Relaxed structures from a DFT study of Zr on Cu's site at the 1/2⟨110⟩ edge dislocation in Cu (Fm-3m)

They can include metastable forms and reference structures, such as a clean host or a free molecule. Learned potentials proposed many of the starting structures, and made any amorphous part.

The defect in the dipole's cell (Cu743Zr), relaxed in PBEsol with the first 506 atoms held:
744
Lattice="39.2928 0 0 0.0652 24.6673 2.1821 0 0 8.7284" pbc="T T T"
Cu 5.089 1.185 0.643
Cu 7.713 1.241 0.63
Cu 12.999 1.242 0.629
Cu 15.63 1.194 0.639
Cu 10.354 1.254 0.627
Cu 18.799 7.198 0.646
Cu 23.487 0.863 0.704
Cu 20.872 0.974 0.684
Cu 2.47 1.083 0.664
Cu 18.251 1.096 0.66
Cu 4.413 7.314 0.707
Cu 16.393 7.328 0.745
Cu 6.801 7.376 0.841
Cu 14.007 7.36 0.882
Cu 9.194 7.347 0.952
Cu 11.606 7.337 0.968
Cu 11.69 3.262 1.247
Cu 1.09 3.043 1.344
Cu 19.637 3.057 1.338
Cu 3.714 3.163 1.313
Cu 6.355 3.248 1.277
Cu 14.358 3.248 1.267
Cu 17.007 3.177 1.303
Cu 9.016 3.266 1.251
Cu 25.071 9.005 1.345
Cu 27.552 8.967 1.328
Cu 30.038 8.955 1.322
Cu 32.524 8.962 1.328
Cu 35.009 8.998 1.342
Cu 22.25 2.94 1.364
Cu 24.846 2.852 1.379
Cu 22.6 9.085 1.366
Cu 37.483 9.075 1.36
Cu 0.648 9.191 1.385
Cu 20.147 9.207 1.397
Cu 3.089 9.328 1.43
Cu 17.708 9.346 1.448
Cu 22.742 15.31 1.433
Cu 5.526 9.432 1.498
Cu 15.269 9.433 1.52
Cu 20.303 15.45 1.482
Cu 2.964 15.559 1.514
Cu 5.437 15.64 1.531
Cu 15.375 15.643 1.532
Cu 17.848 15.568 1.511
Cu 7.921 15.679 1.546
Cu 12.893 15.679 1.548
Cu 10.399 9.442 1.607
Cu 12.832 9.444 1.587
Cu 7.966 9.455 1.571
Cu 10.407 15.689 1.554
Cu 10.356 5.27 1.825
Cu 13.034 5.269 1.841
Cu 4.961 5.233 1.935
Cu 15.742 5.24 1.909
Cu 7.671 5.276 1.856
Cu 21.044 5.02 2.031
Cu 38.989 5.01 2.039
Cu 2.3 5.124 2.001
Cu 18.425 5.138 1.986
Cu 28.745 4.833 2.072
Cu 31.298 4.831 2.073
Cu 23.625 4.925 2.056
Cu 26.189 4.862 2.068
Cu 33.853 4.858 2.071
Cu 36.414 4.918 2.061
Cu 23.883 11.112 2.106
Cu 26.346 11.054 2.075
Cu 21.429 11.22 2.137
Cu 1.818 11.341 2.164
Cu 18.982 11.357 2.171
Cu 4.266 11.46 2.203
Cu 6.72 11.522 2.248
Cu 16.533 11.468 2.212
Cu 21.652 17.459 2.234
Cu 22.181 23.559 2.213
Cu 19.561 23.681 2.189
Cu 3.9 23.779 2.171
Cu 16.947 23.789 2.17
Cu 6.506 23.856 2.16
Cu 9.114 23.892 2.158
Cu 11.727 23.894 2.159
Cu 14.338 23.862 2.16
Cu 9.175 11.532 2.286
Cu 11.625 11.528 2.291
Cu 14.078 11.518 2.26
Cu 19.193 17.585 2.266
Cu 4.123 17.67 2.273
Cu 6.636 17.729 2.274
Cu 14.188 17.732 2.275
Cu 16.699 17.677 2.273
Cu 9.154 17.755 2.276
Cu 11.671 17.755 2.277
Cu 3.779 1.138 2.835
Cu 6.399 1.22 2.817
Cu 14.316 1.224 2.814
Cu 16.941 1.15 2.831
Cu 9.031 1.251 2.81
Cu 11.678 1.251 2.809
Cu 24.998 6.94 2.784
Cu 27.512 6.899 2.781
Cu 30.03 6.886 2.78
Cu 32.547 6.896 2.782
Cu 35.064 6.934 2.784
Cu 22.495 7.017 2.787
Cu 37.572 7.008 2.784
Cu 0.765 7.115 2.794
Cu 20.02 7.13 2.805
Cu 3.209 7.248 2.841
Cu 22.18 0.915 2.877
Cu 19.562 1.036 2.854
Cu 17.591 7.269 2.869
Cu 22.69 13.235 2.871
Cu 20.244 13.369 2.907
Cu 3.01 13.484 2.937
Cu 17.794 13.494 2.938
Cu 5.608 7.36 2.953
Cu 15.2 7.36 2.996
Cu 5.47 13.57 2.965
Cu 7.936 13.607 2.993
Cu 10.403 13.612 3.007
Cu 12.869 13.604 2.997
Cu 15.334 13.572 2.97
Cu 20.692 19.578 3.042
Cu 18.099 19.684 3.009
Cu 5.306 19.753 2.991
Cu 7.864 19.8 2.985
Cu 10.417 19.815 2.985
Cu 12.971 19.803 2.987
Cu 15.529 19.76 2.993
Cu 12.81 7.347 3.118
Cu 7.995 7.365 3.088
Cu 10.399 7.336 3.155
Cu 7.683 3.263 3.444
Cu 10.353 3.264 3.428
Cu 13.026 3.259 3.437
Cu 20.946 2.996 3.534
Cu 39.077 2.984 3.539
Cu 2.4 3.104 3.512
Cu 18.324 3.12 3.504
Cu 5.032 3.214 3.477
Cu 15.685 3.222 3.467
Cu 23.833 9.04 3.537
Cu 26.311 8.982 3.518
Cu 28.795 8.958 3.506
Cu 31.281 8.956 3.506
Cu 33.767 8.975 3.517
Cu 36.248 9.031 3.533
Cu 26.14 2.821 3.565
Cu 23.549 2.892 3.555
Cu 21.371 9.142 3.562
Cu 38.715 9.129 3.553
Cu 1.87 9.259 3.587
Cu 18.926 9.278 3.602
Cu 4.307 9.389 3.643
Cu 21.523 15.38 3.643
Cu 14.05 9.445 3.74
Cu 16.489 9.4 3.664
Cu 6.747 9.452 3.719
Cu 19.077 15.513 3.68
Cu 4.199 15.605 3.705
Cu 16.613 15.611 3.704
Cu 6.678 15.664 3.721
Cu 9.164 15.687 3.733
Cu 11.65 15.686 3.735
Cu 14.135 15.665 3.723
Cu 22.108 21.536 3.732
Cu 19.487 21.659 3.703
Cu 3.956 21.751 3.683
Cu 6.545 21.821 3.673
Cu 14.296 21.827 3.674
Cu 16.885 21.76 3.683
Cu 9.128 21.856 3.671
Cu 11.711 21.858 3.672
Cu 9.183 9.448 3.778
Cu 11.615 9.441 3.786
Cu 9.018 5.274 4.016
Cu 11.693 5.269 4.009
Cu 17.093 5.196 4.133
Cu 6.315 5.265 4.074
Cu 14.385 5.262 4.051
Cu 24.909 4.889 4.246
Cu 35.132 4.884 4.25
Cu 22.338 4.968 4.228
Cu 37.699 4.961 4.234
Cu 0.993 5.065 4.204
Cu 19.741 5.077 4.194
Cu 3.622 5.183 4.154
Cu 27.468 4.844 4.253
Cu 30.021 4.828 4.255
Cu 32.575 4.841 4.255
Cu 25.114 11.077 4.273
Cu 22.654 11.16 4.304
Cu 0.595 11.273 4.329
Cu 20.205 11.288 4.336
Cu 5.203 23.822 4.347
Cu 15.642 23.831 4.346
Cu 7.809 23.879 4.34
Cu 10.42 23.897 4.341
Cu 13.033 23.882 4.341
Cu 3.041 11.406 4.365
Cu 17.758 11.419 4.373
Cu 5.492 11.499 4.407
Cu 15.305 11.501 4.418
Cu 22.862 17.388 4.38
Cu 20.428 17.526 4.438
Cu 23.492 23.503 4.407
Cu 20.87 23.62 4.383
Cu 2.595 23.727 4.363
Cu 18.253 23.739 4.361
Cu 7.948 11.531 4.452
Cu 10.4 11.53 4.475
Cu 12.851 11.526 4.461
Cu 17.949 17.636 4.453
Cu 5.379 17.704 4.455
Cu 7.895 17.745 4.457
Cu 12.93 17.747 4.459
Cu 15.445 17.709 4.456
Cu 10.413 17.758 4.459
Cu 20.872 0.974 5.048
Cu 2.47 1.083 5.029
Cu 18.251 1.096 5.024
Cu 5.089 1.185 5.007
Cu 7.713 1.241 4.994
Cu 12.999 1.242 4.993
Cu 15.63 1.194 5.003
Cu 10.354 1.254 4.991
Cu 26.254 6.915 4.964
Cu 28.771 6.889 4.962
Cu 31.288 6.888 4.963
Cu 33.806 6.911 4.966
Cu 23.744 6.974 4.967
Cu 36.32 6.966 4.966
Cu 21.253 7.069 4.975
Cu 38.819 7.058 4.969
Cu 1.993 7.179 4.992
Cu 18.799 7.198 5.011
Cu 23.916 13.183 5.031
Cu 23.487 0.863 5.068
Cu 4.413 7.314 5.071
Cu 16.393 7.328 5.109
Cu 21.467 13.3 5.072
Cu 1.784 13.423 5.105
Cu 19.02 13.436 5.105
Cu 4.239 13.533 5.133
Cu 16.565 13.54 5.136
Cu 6.801 7.376 5.206
Cu 14.007 7.36 5.246
Cu 6.703 13.594 5.162
Cu 9.17 13.612 5.185
Cu 11.636 13.61 5.187
Cu 14.101 13.593 5.167
Cu 22.005 19.517 5.248
Cu 19.391 19.634 5.205
Cu 4.023 19.717 5.18
Cu 16.812 19.727 5.182
Cu 6.586 19.781 5.169
Cu 9.141 19.811 5.166
Cu 11.694 19.812 5.167
Cu 14.249 19.785 5.171
Cu 9.194 7.347 5.316
Cu 11.606 7.337 5.332
Cu 6.355 3.248 5.641
Cu 14.358 3.248 5.632
Cu 9.016 3.266 5.615
Cu 11.69 3.262 5.612
Cu 22.25 2.94 5.728
Cu 24.846 2.852 5.743
Cu 1.09 3.043 5.708
Cu 19.637 3.057 5.702
Cu 3.714 3.163 5.677
Cu 17.007 3.177 5.668
Cu 25.071 9.005 5.709
Cu 27.552 8.967 5.693
Cu 30.038 8.955 5.686
Cu 32.524 8.962 5.692
Cu 35.009 8.998 5.707
Cu 22.6 9.085 5.73
Cu 37.483 9.075 5.724
Cu 0.648 9.191 5.75
Cu 20.147 9.207 5.761
Cu 3.089 9.328 5.794
Cu 17.708 9.346 5.812
Cu 22.742 15.31 5.798
Cu 20.303 15.45 5.846
Cu 5.526 9.432 5.862
Cu 15.269 9.433 5.884
Cu 7.966 9.455 5.936
Cu 2.964 15.559 5.878
Cu 5.437 15.64 5.896
Cu 15.375 15.643 5.896
Cu 17.848 15.568 5.875
Cu 7.921 15.679 5.91
Cu 10.407 15.689 5.918
Cu 12.893 15.679 5.912
Cu 20.795 21.598 5.898
Cu 18.184 21.713 5.874
Cu 5.251 21.791 5.859
Cu 7.837 21.843 5.854
Cu 13.003 21.847 5.855
Cu 15.589 21.798 5.86
Cu 10.42 21.861 5.854
Cu 10.399 9.442 5.971
Cu 12.832 9.444 5.951
Cu 7.671 5.276 6.22
Cu 10.356 5.27 6.189
Cu 13.034 5.268 6.205
Cu 18.425 5.138 6.35
Cu 4.961 5.233 6.299
Cu 15.742 5.24 6.273
Cu 28.745 4.833 6.436
Cu 31.298 4.831 6.437
Cu 23.625 4.925 6.421
Cu 26.189 4.862 6.432
Cu 33.853 4.858 6.435
Cu 36.414 4.918 6.425
Cu 21.044 5.02 6.395
Cu 38.989 5.01 6.403
Cu 2.3 5.124 6.365
Cu 26.346 11.054 6.439
Cu 23.883 11.112 6.471
Cu 21.429 11.22 6.501
Cu 1.818 11.341 6.528
Cu 18.982 11.357 6.535
Cu 3.9 23.779 6.536
Cu 16.947 23.789 6.534
Cu 6.506 23.856 6.524
Cu 9.114 23.892 6.523
Cu 11.727 23.894 6.523
Cu 14.338 23.862 6.525
Cu 4.266 11.46 6.567
Cu 6.72 11.522 6.612
Cu 9.175 11.532 6.65
Cu 14.078 11.518 6.624
Cu 16.533 11.468 6.577
Cu 21.652 17.459 6.599
Cu 19.193 17.585 6.631
Cu 4.123 17.67 6.637
Cu 6.636 17.729 6.638
Cu 14.188 17.732 6.639
Cu 16.699 17.677 6.637
Cu 9.154 17.755 6.641
Cu 11.671 17.755 6.642
Cu 22.181 23.559 6.577
Cu 19.561 23.681 6.553
Cu 11.625 11.528 6.655
Cu 24.998 6.94 7.148
Cu 27.512 6.899 7.145
Cu 30.03 6.886 7.144
Cu 32.547 6.896 7.146
Cu 35.064 6.934 7.148
Cu 37.572 7.008 7.148
Cu 22.18 0.915 7.241
Cu 19.562 1.036 7.218
Cu 3.779 1.138 7.199
Cu 6.399 1.22 7.181
Cu 14.316 1.224 7.178
Cu 16.941 1.15 7.195
Cu 9.031 1.251 7.173
Cu 11.678 1.251 7.173
Cu 22.495 7.017 7.151
Cu 0.765 7.115 7.157
Cu 20.02 7.13 7.168
Cu 3.209 7.248 7.204
Cu 17.591 7.269 7.233
Cu 22.69 13.235 7.235
Cu 5.608 7.36 7.316
Cu 20.244 13.369 7.271
Cu 3.01 13.484 7.302
Cu 17.794 13.494 7.303
Cu 5.47 13.57 7.33
Cu 15.334 13.572 7.334
Cu 7.864 19.8 7.349
Cu 10.417 19.815 7.349
Cu 15.2 7.36 7.36
Cu 7.936 13.607 7.357
Cu 10.403 13.612 7.371
Cu 12.869 13.604 7.362
Cu 20.692 19.578 7.406
Cu 18.099 19.684 7.374
Cu 5.306 19.753 7.355
Cu 12.971 19.803 7.351
Cu 15.529 19.76 7.357
Cu 10.399 7.336 7.519
Cu 12.809 7.347 7.482
Cu 7.995 7.365 7.452
Cu 5.032 3.214 7.841
Cu 15.685 3.222 7.83
Cu 7.683 3.263 7.808
Cu 10.353 3.264 7.792
Cu 13.026 3.259 7.801
Cu 26.14 2.821 7.929
Cu 23.549 2.892 7.919
Cu 20.946 2.996 7.898
Cu 39.077 2.984 7.902
Cu 2.4 3.104 7.875
Cu 18.324 3.12 7.868
Cu 23.833 9.04 7.901
Cu 26.311 8.982 7.882
Cu 28.795 8.958 7.869
Cu 31.281 8.956 7.869
Cu 33.767 8.975 7.881
Cu 36.248 9.031 7.896
Cu 21.371 9.142 7.926
Cu 38.715 9.129 7.917
Cu 1.87 9.259 7.951
Cu 18.926 9.278 7.965
Cu 4.307 9.389 8.007
Cu 16.489 9.4 8.028
Cu 21.523 15.379 8.007
Cu 19.077 15.513 8.045
Cu 3.956 21.751 8.048
Cu 6.545 21.821 8.037
Cu 14.296 21.827 8.038
Cu 16.885 21.76 8.048
Cu 9.128 21.856 8.036
Cu 11.711 21.858 8.036
Cu 9.183 9.448 8.142
Cu 14.05 9.445 8.104
Cu 6.747 9.452 8.083
Cu 4.199 15.605 8.07
Cu 16.613 15.611 8.069
Cu 6.678 15.664 8.086
Cu 9.164 15.687 8.098
Cu 11.65 15.686 8.099
Cu 14.135 15.665 8.088
Cu 22.108 21.536 8.097
Cu 19.487 21.659 8.067
Cu 11.615 9.441 8.15
Cu 6.315 5.265 8.438
Cu 9.018 5.274 8.38
Cu 11.693 5.269 8.373
Cu 14.385 5.262 8.414
Cu 3.622 5.183 8.518
Cu 17.093 5.196 8.497
Cu 27.468 4.844 8.616
Cu 30.021 4.828 8.618
Cu 32.575 4.841 8.619
Cu 24.909 4.889 8.609
Cu 35.132 4.884 8.613
Cu 22.338 4.968 8.592
Cu 37.699 4.961 8.597
Cu 0.993 5.065 8.568
Cu 19.741 5.077 8.558
Cu 25.114 11.077 8.637
Cu 22.654 11.16 8.668
Cu 0.595 11.273 8.693
Cu 20.205 11.288 8.699
Cu 3.041 11.406 8.729
Cu 17.758 11.419 8.737
Cu 22.862 17.388 8.744
Cu 20.87 23.62 8.748
Cu 2.595 23.727 8.727
Cu 18.253 23.739 8.725
Cu 5.203 23.822 8.711
Cu 15.642 23.831 8.711
Cu 7.809 23.879 8.705
Cu 10.42 23.897 8.706
Cu 13.033 23.882 8.706
Cu 5.492 11.499 8.771
Cu 7.948 11.531 8.816
Cu 10.4 11.53 8.839
Cu 12.851 11.526 8.825
Cu 15.305 11.501 8.782
Cu 20.428 17.526 8.803
Cu 17.949 17.636 8.818
Cu 5.379 17.704 8.82
Cu 7.895 17.745 8.822
Cu 12.93 17.747 8.823
Cu 15.445 17.709 8.821
Cu 10.413 17.758 8.824
Cu 23.492 23.503 8.771
Cu 26.254 6.915 9.328
Cu 28.771 6.889 9.326
Cu 31.288 6.888 9.327
Cu 33.806 6.911 9.329
Cu 23.744 6.974 9.331
Cu 36.32 6.966 9.33
Cu 21.253 7.069 9.338
Cu 38.819 7.058 9.332
Cu 1.993 7.179 9.356
Cu 23.916 13.183 9.396
Cu 21.467 13.3 9.436
Cu 1.784 13.423 9.47
Cu 19.02 13.436 9.47
Cu 4.239 13.533 9.498
Cu 16.565 13.54 9.501
Cu 6.703 13.594 9.527
Cu 9.17 13.612 9.549
Cu 14.101 13.593 9.532
Cu 4.023 19.717 9.545
Cu 16.812 19.727 9.546
Cu 6.586 19.781 9.534
Cu 9.141 19.811 9.531
Cu 11.694 19.812 9.532
Cu 14.249 19.785 9.536
Cu 11.636 13.61 9.552
Cu 22.005 19.517 9.613
Cu 19.391 19.634 9.57
Cu 18.184 21.713 10.239
Cu 5.251 21.791 10.224
Cu 7.837 21.843 10.218
Cu 13.003 21.847 10.22
Cu 15.589 21.798 10.224
Cu 10.42 21.861 10.219
Cu 20.795 21.598 10.263
Cu 31.322 0.748 0.698
Cu 26.093 0.792 0.712
Cu 28.69 0.774 0.714
Cu 33.927 0.787 0.696
Cu 36.553 0.886 0.702
Cu 39.152 0.972 0.685
Cu 27.428 2.809 1.385
Cu 30.019 2.784 1.379
Cu 32.598 2.802 1.375
Cu 35.18 2.851 1.373
Cu 37.782 2.943 1.367
Cu 25.176 15.215 1.365
Cu 34.927 15.176 1.389
Cu 37.354 15.318 1.451
Cu 0.505 15.443 1.493
Cu 28.835 17.292 1.927
Cu 26.444 17.277 2.016
Cu 31.236 17.252 1.95
Cu 28.81 11.031 2.055
Cu 31.277 11.02 2.061
Cu 33.747 11.034 2.083
Cu 36.212 11.101 2.106
Cu 38.666 11.21 2.132
Cu 33.65 17.135 2.113
Cu 24.061 17.327 2.147
Cu 36.018 17.342 2.194
Cu 27.42 23.415 2.237
Cu 30.03 23.433 2.244
Cu 32.726 23.404 2.208
Cu 24.799 23.462 2.233
Cu 35.398 23.511 2.229
Cu 37.986 23.571 2.206
Cu 1.297 23.676 2.191
Cu 38.447 17.461 2.251
Cu 1.626 17.573 2.27
Cu 25.14 13.146 2.826
Cu 27.594 13.114 2.782
Cu 30.046 13.102 2.77
Cu 32.498 13.086 2.801
Cu 34.958 13.123 2.84
Cu 30.02 0.74 2.88
Cu 24.789 0.823 2.892
Cu 27.397 0.769 2.896
Cu 32.625 0.763 2.868
Cu 35.228 0.817 2.874
Cu 37.844 0.915 2.876
Cu 1.166 1.028 2.859
Cu 37.408 13.231 2.875
Cu 0.56 13.361 2.91
Cu 0.188 19.572 3.03
Cu 2.75 19.673 3.004
Cu 23.324 19.459 3.095
Cu 36.906 19.467 3.051
Cu 34.294 19.343 3.188
Cu 26.008 19.384 3.177
Cu 28.669 19.371 3.214
Cu 31.3 19.359 3.29
Cu 26.394 15.195 3.508
Cu 28.828 15.191 3.459
Cu 31.26 15.169 3.48
Cu 28.728 2.786 3.562
Cu 31.309 2.783 3.561
Cu 33.888 2.817 3.558
Cu 36.476 2.888 3.551
Cu 33.699 15.131 3.565
Cu 36.136 15.248 3.605
Cu 23.957 15.252 3.583
Cu 38.572 15.382 3.656
Cu 1.731 15.503 3.687
Cu 32.778 21.32 3.698
Cu 35.466 21.441 3.748
Cu 38.074 21.549 3.726
Cu 1.374 21.654 3.702
Cu 24.735 21.433 3.767
Cu 27.376 21.393 3.796
Cu 30.021 21.39 3.804
Cu 27.631 17.283 4.144
Cu 30.028 17.287 4.102
Cu 27.577 11.038 4.244
Cu 30.043 11.026 4.236
Cu 32.433 17.266 4.163
Cu 32.512 11.025 4.252
Cu 34.981 11.061 4.276
Cu 37.44 11.152 4.301
Cu 25.251 17.285 4.266
Cu 34.826 17.252 4.338
Cu 37.23 17.399 4.413
Cu 0.388 17.518 4.447
Cu 26.107 23.431 4.423
Cu 28.736 23.405 4.424
Cu 31.412 23.369 4.384
Cu 34.037 23.408 4.379
Cu 36.677 23.514 4.397
Cu 39.288 23.623 4.385
Cu 2.874 17.624 4.454
Cu 39.148 0.968 5.048
Cu 26.367 13.124 4.984
Cu 28.818 13.107 4.952
Cu 31.272 13.094 4.966
Cu 33.729 13.092 5.011
Cu 36.183 13.175 5.041
Cu 28.714 0.745 5.065
Cu 31.322 0.746 5.061
Cu 26.096 0.788 5.076
Cu 33.926 0.785 5.058
Cu 36.532 0.861 5.055
Cu 38.629 13.297 5.075
Cu 38.185 19.52 5.224
Cu 1.469 19.624 5.197
Cu 24.663 19.413 5.317
Cu 32.807 19.354 5.339
Cu 35.605 19.402 5.273
Cu 27.359 19.374 5.391
Cu 29.986 19.363 5.415
Cu 30.036 15.182 5.639
Cu 27.435 2.798 5.744
Cu 30.018 2.781 5.742
Cu 32.598 2.8 5.741
Cu 35.181 2.849 5.736
Cu 37.775 2.934 5.726
Cu 25.175 15.214 5.729
Cu 27.608 15.189 5.659
Cu 32.476 15.169 5.69
Cu 34.92 15.197 5.765
Cu 37.353 15.316 5.816
Cu 0.503 15.443 5.855
Cu 31.424 21.354 5.914
Cu 34.106 21.39 5.894
Cu 23.418 21.48 5.932
Cu 36.755 21.488 5.918
Cu 0.077 21.601 5.896
Cu 2.668 21.706 5.875
Cu 26.055 21.404 5.966
Cu 28.717 21.385 5.988
Cu 28.827 17.29 6.292
Cu 31.229 17.265 6.28
Cu 28.806 11.024 6.417
Cu 31.277 11.019 6.424
Cu 33.748 11.033 6.449
Cu 33.619 17.248 6.425
Cu 26.44 17.276 6.383
Cu 36.213 11.1 6.47
Cu 38.666 11.211 6.496
Cu 24.059 17.326 6.511
Cu 32.723 23.413 6.548
Cu 36.014 17.331 6.564
Cu 38.446 17.459 6.618
Cu 1.626 17.573 6.634
Cu 27.428 23.407 6.605
Cu 30.091 23.374 6.582
Cu 24.799 23.461 6.598
Cu 35.347 23.456 6.568
Cu 37.976 23.562 6.572
Cu 1.297 23.676 6.556
Cu 27.59 13.115 7.147
Cu 30.034 13.084 7.129
Cu 30.012 0.749 7.248
Cu 32.624 0.769 7.243
Cu 35.233 0.827 7.242
Cu 37.841 0.914 7.233
Cu 1.164 1.027 7.221
Cu 25.139 13.146 7.19
Cu 32.5 13.086 7.161
Cu 34.963 13.125 7.204
Cu 37.41 13.232 7.24
Cu 24.791 0.822 7.255
Cu 27.404 0.763 7.251
Cu 0.56 13.361 7.274
Cu 34.244 19.384 7.405
Cu 36.889 19.461 7.432
Cu 0.183 19.571 7.386
Cu 2.749 19.672 7.369
Cu 26.012 19.385 7.534
Cu 31.398 19.351 7.481
Cu 23.324 19.459 7.46
Cu 28.696 19.37 7.599
Cu 31.235 15.121 7.824
Cu 28.822 15.196 7.825
Cu 28.725 2.789 7.925
Cu 31.307 2.787 7.925
Cu 33.889 2.821 7.923
Cu 36.478 2.891 7.915
Cu 33.707 15.144 7.901
Cu 26.391 15.196 7.875
Cu 23.957 15.253 7.948
Cu 36.138 15.255 7.973
Cu 38.574 15.38 8.021
Cu 1.73 15.504 8.051
Cu 24.736 21.432 8.132
Cu 30.094 21.356 8.147
Cu 32.764 21.422 8.066
Cu 35.422 21.434 8.1
Cu 38.061 21.541 8.084
Cu 1.371 21.652 8.066
Cu 27.388 21.386 8.155
Cu 32.405 17.128 8.495
Cu 27.638 17.286 8.509
Cu 30.043 17.311 8.46
Cu 27.576 11.036 8.609
Cu 30.042 11.021 8.6
Cu 32.512 11.022 8.615
Cu 34.981 11.061 8.64
Cu 25.252 17.287 8.629
Cu 37.441 11.15 8.665
Cu 34.793 17.298 8.69
Cu 39.284 23.619 8.743
Cu 37.22 17.398 8.777
Cu 0.386 17.517 8.81
Cu 2.873 17.623 8.818
Cu 26.112 23.428 8.782
Cu 28.76 23.384 8.771
Cu 31.399 23.398 8.766
Cu 34.044 23.439 8.756
Cu 36.663 23.507 8.751
Cu 26.368 13.126 9.349
Cu 28.817 13.105 9.315
Cu 31.268 13.082 9.326
Cu 33.729 13.091 9.366
Cu 36.187 13.171 9.401
Cu 38.631 13.297 9.44
Cu 35.607 19.43 9.627
Cu 38.209 19.516 9.585
Cu 1.474 19.623 9.559
Cu 24.66 19.413 9.678
Cu 27.336 19.374 9.747
Zr 32.807 19.351 9.736
Cu 30.004 19.376 9.784
Cu 27.612 15.193 10.025
Cu 30.038 15.177 10.001
Cu 32.472 15.131 10.05
Cu 2.668 21.706 10.239
Cu 26.054 21.405 10.327
Cu 28.699 21.393 10.341
Cu 23.418 21.48 10.297
Cu 34.198 21.482 10.321
Cu 36.78 21.502 10.28
Cu 0.079 21.6 10.257
Cu 31.32 21.446 10.358
